Relaxed surfaces of B3SSe2 (P-3m1)

Miller indices refer to the conventional cell with roughly a = 3.2 Å, c = 20.9 Å. A slab's termination, or an adsorbate's site, needn't be the most stable one. Unless it was free, the lattice is the bulk crystal's, which may come from another functional.

A (0001) slab (6 B, 2 S and 4 Se atoms), relaxed in r2SCAN+rVV10:
12
Lattice="3.1903 0 0 -1.5951 2.7629 0 0 0 31.278" pbc="T T F"
Se 1.595 0.921 6.949
B 0 1.842 7.881
B 0 1.842 9.563
Se 0 0 10.496
S 0 1.842 13.989
B 0 0 14.793
B 0 0 16.485
S 1.595 0.921 17.289
Se 0 0 20.782
B 1.595 0.921 21.715
B 1.595 0.921 23.397
Se 0 1.842 24.329

A (1 0 -1 10) slab (42 B, 14 S and 28 Se atoms), relaxed in r2SCAN+rVV10:
84
Lattice="3.1903 0 0 0 34.6816 0 0 0 25.7524" pbc="T T F"
Se 0 15.469 7.328
Se 0 3.667 7.412
Se 0 7.52 7.625
Se 0 19.323 7.552
B 1.595 18.184 7.72
B 1.595 6.382 7.797
S 0 26.622 7.835
S 0 30.239 8.041
B 1.595 16.547 8.069
B 1.595 4.746 8.151
B 1.595 29.236 8.189
B 1.595 27.583 8.531
Se 1.595 12.804 8.626
Se 1.595 1.006 8.712
B 0 14.081 8.885
B 0 2.282 8.972
S 1.595 24.112 8.959
B 0 25.259 9.195
Se 1.595 16.375 10.186
B 0 3.253 10.343
Se 1.595 4.579 10.268
Se 0 10.536 10.311
B 0 15.05 10.258
Se 0 33.419 10.393
B 1.595 11.844 10.506
S 0 21.99 10.499
S 1.595 27.369 10.497
B 1.595 0.045 10.591
B 0 26.179 10.612
B 1.595 23.173 10.67
Se 1.595 8.24 11.947
B 1.595 12.827 11.877
B 1.595 1.028 11.962
S 1.595 19.831 11.986
Se 1.595 31.116 12.029
Se 0 14.137 12.102
B 1.595 24.106 12.097
Se 0 2.339 12.187
B 0 9.547 12.154
B 0 21.012 12.169
B 0 32.424 12.233
S 0 25.294 12.302
B 0 10.527 13.519
S 0 17.657 13.45
Se 0 5.931 13.565
B 0 21.94 13.584
B 0 33.404 13.599
Se 1.595 11.835 13.723
B 1.595 18.845 13.656
Se 0 28.814 13.651
Se 1.595 0.03 13.805
B 1.595 7.242 13.79
S 1.595 23.12 13.767
B 1.595 30.124 13.875
B 0 16.772 15.14
B 1.595 19.778 15.082
B 1.595 8.225 15.162
B 1.595 31.108 15.247
S 1.595 15.582 15.255
S 0 20.961 15.253
B 0 5.017 15.41
Se 0 9.532 15.36
Se 0 32.415 15.442
Se 1.595 3.691 15.484
B 0 27.901 15.495
Se 1.595 26.576 15.566
B 0 17.692 16.557
B 0 5.988 16.781
S 1.595 18.839 16.793
B 0 28.871 16.867
Se 1.595 7.264 17.04
Se 1.595 30.147 17.126
B 1.595 15.368 17.222
B 1.595 3.524 17.602
B 1.595 13.715 17.563
S 0 12.712 17.711
B 1.595 26.405 17.683
S 0 16.329 17.917
B 1.595 1.888 17.955
B 1.595 24.767 18.032
Se 0 0.75 18.127
Se 0 23.629 18.2
Se 0 4.603 18.341
Se 0 27.483 18.424
